Relaxed structures from a DFT study of one Sb atom on free-standing graphene with a six-atom hole (one ring) whose 6 rim atoms are replaced by O

They can include metastable forms and reference structures, such as a clean host or a free molecule. Learned potentials proposed many of the starting structures, and made any amorphous part.

A slab (C60O6Sb, net moment 1 μB), relaxed in r2SCAN+rVV10:
67
Lattice="14.7285 0 0 -7.3642 12.7552 0 0 0 14" pbc="T T F"
O 12.272 1.431 5.69
O 4.907 11.325 5.685
C 3.641 0.706 5.802
C 6.121 0.707 5.818
O 2.445 1.412 5.797
C 4.885 1.401 5.808
C 7.364 1.421 5.831
O -0.005 2.829 5.789
C 2.427 2.802 5.802
C 4.894 2.831 5.808
C 7.361 2.832 5.816
C 9.823 2.829 5.834
C 12.296 2.81 5.807
C -1.213 3.513 5.807
C 1.208 3.507 5.801
C 3.654 3.531 5.808
C 6.118 3.539 5.809
C 8.594 3.54 5.81
C 11.069 3.535 5.841
C -1.232 4.936 5.816
C 1.225 4.934 5.81
C 3.67 4.951 5.814
C 6.126 4.965 5.806
C 8.591 4.966 5.808
C 11.05 4.95 5.836
C -2.454 5.657 5.823
C -0.003 5.657 5.812
C 2.446 5.658 5.817
C 4.906 5.668 5.813
C 7.36 5.684 5.804
C 9.812 5.669 5.821
C -2.458 7.088 5.816
C -0.004 7.072 5.812
C 2.448 7.087 5.826
C 4.91 7.099 5.82
C 7.361 7.099 5.804
C 9.81 7.098 5.813
C -3.694 7.805 5.813
C -1.238 7.791 5.812
C 1.227 7.789 5.815
C 3.686 7.806 5.837
C 6.132 7.82 5.81
C 8.589 7.822 5.803
C -3.71 9.225 5.807
C -1.246 9.217 5.814
C 1.23 9.215 5.817
C 3.705 9.221 5.842
C 6.151 9.243 5.802
C 8.572 9.249 5.794
C -2.47 9.925 5.81
C -0.003 9.924 5.822
C 2.459 9.927 5.84
C 4.932 9.946 5.804
O 7.359 9.927 5.781
C -4.937 9.954 5.798
O -4.919 11.344 5.794
C 0.001 11.335 5.834
C -2.479 11.355 5.809
C -1.243 12.049 5.819
C -3.723 12.05 5.802
C 8.605 0.718 5.878
C 9.823 1.421 5.908
C 2.459 11.335 5.913
C 1.242 12.038 5.881
C 11.113 0.749 6.114
C 3.75 12.007 6.115
Sb 11.327 -0.001 8.315

A slab (C60O6Sb, net moment 1 μB), relaxed in r2SCAN+rVV10:
67
Lattice="14.7285 0 0 -7.3642 12.7552 0 0 0 14" pbc="T T F"
O 2.445 1.413 5.742
O -0.002 2.825 5.747
C 2.43 2.803 5.747
C 1.21 3.507 5.749
C 3.656 3.531 5.749
O 7.363 9.931 5.745
O -4.919 11.343 5.747
C 3.641 0.704 5.751
C 6.122 0.707 5.762
C 8.604 0.707 5.768
C 11.084 0.704 5.761
C 4.885 1.402 5.755
C 7.363 1.42 5.765
C 9.84 1.402 5.766
O 12.281 1.413 5.751
C 4.897 2.828 5.753
C 7.363 2.828 5.761
C 9.829 2.828 5.764
C 12.296 2.803 5.757
C -1.213 3.507 5.756
C 6.123 3.536 5.756
C 8.603 3.536 5.763
C 11.07 3.531 5.762
C -1.231 4.933 5.761
C 1.228 4.933 5.755
C 3.672 4.95 5.752
C 11.053 4.95 5.764
C 6.129 4.964 5.754
C 8.596 4.964 5.761
C -2.451 5.657 5.764
C -0.001 5.656 5.761
C 2.448 5.657 5.755
C 4.911 5.668 5.753
C 7.363 5.684 5.757
C 9.815 5.668 5.763
C -2.454 7.088 5.765
C -0.001 7.072 5.765
C 2.451 7.088 5.76
C 4.913 7.099 5.755
C 7.363 7.1 5.755
C 9.812 7.099 5.761
C -3.692 7.806 5.763
C -1.235 7.792 5.767
C 1.232 7.791 5.765
C 3.689 7.806 5.759
C 6.134 7.823 5.754
C 8.592 7.822 5.757
C -3.708 9.224 5.76
C -1.241 9.22 5.768
C 1.239 9.22 5.769
C 3.705 9.224 5.761
C 6.151 9.249 5.752
C 8.575 9.249 5.753
C -2.467 9.927 5.764
C -0.001 9.928 5.77
C 2.465 9.927 5.767
C -4.935 9.953 5.753
C 4.932 9.953 5.756
C -0.001 11.335 5.77
O 4.916 11.343 5.752
C -2.479 11.354 5.761
C 2.476 11.354 5.768
C -1.242 12.049 5.766
C 1.239 12.048 5.771
C -3.723 12.051 5.753
C 3.72 12.052 5.762
Sb 0.002 0.001 8.258

A slab (C60O6Sb, net moment 1 μB), relaxed in r2SCAN+rVV10:
67
Lattice="14.7285 0 0 -7.3642 12.7552 0 0 0 14" pbc="T T F"
O 4.379 11.86 5.874
Sb 6.13 11.596 6.84
C 3.522 12.256 6.815
O 12.174 1.494 7.184
C 2.439 11.407 7.249
C 10.962 0.813 7.292
C 2.525 9.966 7.367
O -0.012 2.831 7.522
C 12.267 2.84 7.495
C 1.286 9.242 7.51
C 3.786 9.254 7.529
C -1.224 3.517 7.567
C 1.204 3.506 7.643
C 0.011 5.665 7.643
C 0.024 7.084 7.637
C 1.265 7.81 7.593
C 0.025 9.931 7.595
C 5.101 9.876 7.624
C 1.217 12.065 7.558
C 8.565 0.72 7.698
C 9.782 1.448 7.668
C 2.414 2.791 7.741
C 11.053 3.55 7.703
C -1.223 4.94 7.662
C 1.235 4.936 7.654
C -2.439 5.659 7.747
C 2.458 5.661 7.711
C 2.48 7.099 7.658
C -1.212 7.793 7.686
C 3.722 7.823 7.701
C -1.215 9.218 7.684
C -0.005 11.338 7.658
C 3.621 0.686 7.813
C 6.101 0.698 7.82
O 2.425 1.397 7.77
C 4.864 1.387 7.839
C 7.336 1.416 7.83
C 9.806 2.854 7.788
C 3.64 3.517 7.818
C 3.666 4.935 7.809
C 11.06 4.954 7.809
C -2.431 7.084 7.769
C -2.449 9.916 7.775
C -2.482 11.34 7.797
C -3.731 12.032 7.836
C -1.25 12.041 7.767
C 4.876 2.812 7.876
C 7.344 2.82 7.916
C 6.106 3.518 7.94
C 8.587 3.534 7.913
C 4.902 5.644 7.908
C 9.827 5.65 7.931
C 4.917 7.068 7.893
C -3.668 7.788 7.864
C -3.682 9.203 7.857
C -4.911 9.916 7.928
O -4.924 11.307 7.882
C 6.122 4.94 7.983
C 8.603 4.945 7.976
C 7.372 5.64 8.034
C 9.84 7.071 7.956
C 6.163 7.724 8.044
C 8.622 7.77 8.041
C 6.18 9.106 7.984
C 8.621 9.187 8.026
C 7.394 7.037 8.084
O 7.394 9.819 8.126

A slab (C60O6Sb, net moment 1 μB), relaxed in r2SCAN+rVV10:
67
Lattice="14.7285 0 0 -7.3642 12.7552 0 0 0 14" pbc="T T F"
C 7.374 5.639 5.946
C 7.396 7.037 5.913
O 7.396 9.818 5.89
C 7.347 2.818 6.029
C 6.108 3.517 6.022
C 8.59 3.531 6.034
C 6.125 4.939 5.996
C 8.606 4.943 5.99
C 9.829 5.649 6.042
C 9.842 7.069 6.033
C 6.166 7.724 5.963
C 8.624 7.77 5.957
C 6.183 9.105 6.029
C 8.623 9.186 5.979
C 6.104 0.695 6.131
C 4.867 1.386 6.122
C 7.339 1.413 6.111
C 4.879 2.81 6.091
C 4.905 5.643 6.086
C 4.92 7.067 6.111
C -3.666 7.786 6.127
C -3.68 9.202 6.136
C -4.909 9.915 6.07
O -4.922 11.306 6.113
C -3.729 12.031 6.145
C 3.624 0.685 6.161
C 8.569 0.717 6.24
O 2.428 1.396 6.209
C 2.417 2.79 6.241
C 9.81 2.85 6.153
C 3.643 3.515 6.163
C 11.056 3.547 6.25
C 3.669 4.934 6.183
C 11.063 4.952 6.158
C -2.437 5.657 6.232
C -2.429 7.083 6.219
C -2.447 9.914 6.212
C -2.479 11.338 6.18
C -1.247 12.038 6.193
C 9.787 1.444 6.269
C 1.207 3.505 6.34
C -1.22 4.939 6.318
C 1.238 4.935 6.337
C 0.014 5.663 6.347
C 2.461 5.659 6.286
C 2.482 7.097 6.344
C -1.21 7.791 6.306
C 3.725 7.821 6.305
C -1.213 9.217 6.304
C -0.003 11.336 6.305
C -1.221 3.515 6.403
C 0.026 7.082 6.357
C 1.267 7.808 6.405
C 0.027 9.93 6.385
C 5.103 9.875 6.388
C 1.22 12.063 6.395
O -0.009 2.829 6.453
C 12.27 2.837 6.462
C 1.287 9.24 6.48
C 3.787 9.252 6.474
C 2.525 9.966 6.622
C 10.964 0.811 6.655
C 2.438 11.408 6.72
O 12.176 1.49 6.768
Sb 6.128 11.591 7.184
C 3.518 12.261 7.151
O 4.36 11.877 8.11

A slab (C60O6Sb, net moment 1 μB), relaxed in r2SCAN+rVV10:
67
Lattice="14.7285 0 0 -7.3642 12.7552 0 0 0 14" pbc="T T F"
Sb 1.116 10.409 5.188
C 3.695 0.717 8.793
C 6.176 0.719 8.796
C 8.658 0.719 8.798
C 11.139 0.717 8.794
O 2.499 1.425 8.79
C 4.939 1.414 8.793
C 7.417 1.433 8.795
C 9.894 1.414 8.793
O 12.334 1.425 8.79
O 0.053 2.837 8.791
C 2.484 2.815 8.79
C 4.951 2.84 8.79
C 7.417 2.84 8.79
C 9.883 2.84 8.79
C 12.35 2.815 8.79
C -1.159 3.519 8.791
C 1.264 3.519 8.791
C 3.71 3.543 8.79
C 6.177 3.548 8.789
C 8.657 3.548 8.789
C 11.124 3.543 8.789
C -1.177 4.945 8.792
C 1.282 4.945 8.793
C 3.726 4.962 8.79
C 6.183 4.976 8.788
C 8.65 4.976 8.788
C 11.107 4.962 8.789
C -2.397 5.669 8.791
C 0.053 5.668 8.794
C 2.502 5.669 8.793
C 4.965 5.68 8.789
C 7.417 5.696 8.788
C 9.869 5.68 8.789
C -2.4 7.1 8.794
C 0.053 7.084 8.799
C 2.505 7.1 8.797
C 4.967 7.111 8.791
C 7.417 7.112 8.789
C 9.866 7.111 8.79
C -3.638 7.818 8.793
C -1.181 7.804 8.799
C 1.286 7.804 8.803
C 3.743 7.818 8.795
C 6.188 7.835 8.79
C 8.646 7.835 8.79
C -3.654 9.237 8.794
C -1.187 9.232 8.805
C 1.293 9.232 8.811
C 3.76 9.237 8.8
C 6.206 9.261 8.792
C 8.628 9.261 8.791
C -2.413 9.94 8.8
C 0.052 9.94 8.813
C 2.519 9.94 8.808
O 7.417 9.943 8.791
C -4.881 9.966 8.792
C 4.986 9.966 8.795
C 0.052 11.348 8.81
O -4.865 11.355 8.793
C -2.425 11.366 8.799
C 2.53 11.366 8.806
O 4.97 11.355 8.797
C -3.669 12.063 8.795
C -1.188 12.061 8.802
C 1.294 12.061 8.807
C 3.775 12.063 8.798

A slab (C60O6Sb, net moment 1 μB), relaxed in r2SCAN+rVV10:
67
Lattice="14.7285 0 0 -7.3642 12.7552 0 0 0 14" pbc="T T F"
Sb 0.002 0.014 5.73
C -0.001 5.652 8.248
C -2.453 7.084 8.247
C -0.001 7.069 8.244
C 2.451 7.084 8.247
C -1.234 7.788 8.244
C 1.233 7.788 8.244
C 3.69 7.802 8.25
C -1.241 9.216 8.244
C 1.239 9.216 8.244
C -2.467 9.924 8.248
C -0.001 9.924 8.244
C 2.465 9.924 8.247
C -0.001 11.332 8.247
C 3.642 0.701 8.261
C 6.122 0.704 8.255
C 8.604 0.704 8.255
C 11.085 0.701 8.26
O 2.446 1.409 8.27
C 4.886 1.399 8.258
C 7.363 1.417 8.256
C 9.841 1.399 8.258
O 12.281 1.409 8.269
O -0.001 2.822 8.267
C 2.43 2.8 8.261
C 4.897 2.825 8.26
C 7.363 2.824 8.26
C 9.829 2.825 8.26
C 12.296 2.8 8.261
C -1.213 3.504 8.259
C 1.211 3.504 8.259
C 3.657 3.528 8.259
C 6.123 3.533 8.261
C 8.603 3.533 8.261
C 11.07 3.528 8.258
C -1.23 4.93 8.251
C 1.228 4.93 8.251
C 3.673 4.946 8.255
C 11.054 4.946 8.255
C 6.13 4.961 8.26
C 8.597 4.961 8.26
C -2.45 5.653 8.25
C 2.449 5.653 8.25
C 4.911 5.664 8.257
C 7.363 5.68 8.261
C 9.816 5.664 8.257
C 4.914 7.095 8.255
C 7.363 7.096 8.26
C 9.813 7.095 8.255
C -3.691 7.802 8.25
C 6.134 7.819 8.258
C 8.593 7.819 8.258
C -3.708 9.221 8.251
C 3.706 9.221 8.25
C 6.152 9.245 8.259
C 8.575 9.245 8.259
C -4.934 9.949 8.257
C 4.932 9.949 8.256
O 7.364 9.927 8.267
O -4.919 11.339 8.264
C 2.477 11.35 8.25
O 4.917 11.34 8.263
C -2.478 11.35 8.251
C -3.722 12.048 8.257
C -1.242 12.045 8.25
C 1.24 12.045 8.25
C 3.72 12.048 8.257

A slab (C60O6Sb, net moment 1 μB), relaxed in r2SCAN+rVV10:
67
Lattice="14.7285 0 0 -7.3642 12.7552 0 0 0 14" pbc="T T F"
O 4.317 11.698 5.393
C 3.63 12.128 6.303
O 12.255 1.466 6.63
C 11.111 0.723 6.904
C 12.311 2.815 6.911
C 2.489 11.336 6.944
O 0.018 2.811 6.968
C -1.189 3.5 6.986
C 8.63 0.693 7.141
C 9.86 1.403 7.122
C 2.45 2.775 7.121
C 9.853 2.818 7.127
C 1.233 3.484 7.054
C 11.091 3.53 7.058
C -1.203 4.921 7.071
C 1.255 4.911 7.075
C 3.697 4.921 7.143
C 11.079 4.939 7.13
C -2.423 5.643 7.118
C 0.029 5.639 7.087
C 2.476 5.633 7.107
C 0.031 7.055 7.125
C 2.482 7.064 7.117
C 1.266 7.772 7.13
C 1.278 9.201 7.123
C 0.033 9.906 7.15
C 2.511 9.912 7.083
C 1.265 12.023 7.107
C 3.663 0.678 7.207
C 6.147 0.683 7.212
O 2.467 1.385 7.161
C 4.909 1.375 7.202
C 7.39 1.397 7.192
C 4.919 2.801 7.187
C 7.389 2.806 7.198
C 3.678 3.503 7.153
C 6.146 3.509 7.199
C 8.624 3.517 7.176
C 6.156 4.934 7.203
C 8.624 4.939 7.197
C 4.935 5.636 7.185
C 7.393 5.648 7.222
C 9.842 5.647 7.191
C -2.423 7.07 7.163
C 4.943 7.063 7.215
C 9.845 7.073 7.235
C -3.661 7.783 7.218
C -1.203 7.772 7.153
C 3.72 7.781 7.176
C -3.679 9.2 7.25
C -1.209 9.198 7.176
C 3.751 9.197 7.248
C -2.438 9.904 7.226
C -2.453 11.33 7.244
C 0.025 11.313 7.184
C -1.216 12.025 7.224
C 7.399 7.058 7.265
C 6.172 7.766 7.275
C 8.625 7.787 7.298
C -4.907 9.923 7.313
O -4.894 11.314 7.313
C -3.699 12.024 7.257
C 6.178 9.175 7.433
C 8.606 9.209 7.374
C 4.983 9.879 7.55
O 7.391 9.861 7.513
Sb 4.858 11.764 8.607

A slab (C60O6), relaxed in r2SCAN+rVV10:
66
Lattice="14.7285 0 0 -7.3642 12.7552 0 0 0 14" pbc="T T F"
C 3.64 0.691 13.978
C 6.122 0.694 13.982
C 8.604 0.694 13.982
C 11.085 0.691 13.978
O 2.444 1.399 13.973
C 4.885 1.389 13.981
C 7.363 1.407 13.983
C 9.841 1.389 13.981
O 12.282 1.399 13.973
O -0.001 2.811 13.972
C 2.429 2.789 13.978
C 4.897 2.815 13.982
C 7.363 2.815 13.983
C 9.829 2.815 13.982
C 12.296 2.789 13.978
C -1.212 3.493 13.977
C 1.21 3.493 13.977
C 3.656 3.518 13.981
C 6.123 3.523 13.983
C 8.603 3.523 13.983
C 11.07 3.518 13.981
C -1.23 4.92 13.979
C 1.228 4.92 13.979
C 3.672 4.937 13.982
C 11.053 4.937 13.982
C 6.129 4.951 13.983
C 8.596 4.951 13.983
C -2.451 5.644 13.982
C -0.001 5.643 13.979
C 2.448 5.644 13.981
C 4.911 5.655 13.983
C 7.363 5.671 13.983
C 9.815 5.655 13.983
C -2.454 7.075 13.982
C -0.001 7.059 13.98
C 2.451 7.075 13.981
C 4.913 7.086 13.983
C 7.363 7.087 13.982
C 9.812 7.086 13.983
C -3.692 7.793 13.982
C -1.235 7.779 13.981
C 1.232 7.779 13.981
C 3.689 7.793 13.982
C 6.134 7.81 13.982
C 8.592 7.81 13.982
C -3.708 9.212 13.981
C -1.241 9.207 13.981
C 1.239 9.207 13.981
C 3.706 9.212 13.98
C 6.152 9.237 13.979
C 8.574 9.237 13.979
C -4.935 9.941 13.978
C -2.468 9.915 13.98
C -0.001 9.915 13.981
C 2.465 9.915 13.98
C 4.932 9.941 13.978
O 7.363 9.919 13.974
O -4.92 11.331 13.973
C -2.479 11.341 13.98
C -0.001 11.323 13.982
C 2.477 11.341 13.98
O 4.917 11.331 13.973
C -3.724 12.038 13.978
C -1.242 12.036 13.982
C 1.24 12.036 13.982
C 3.721 12.038 13.978
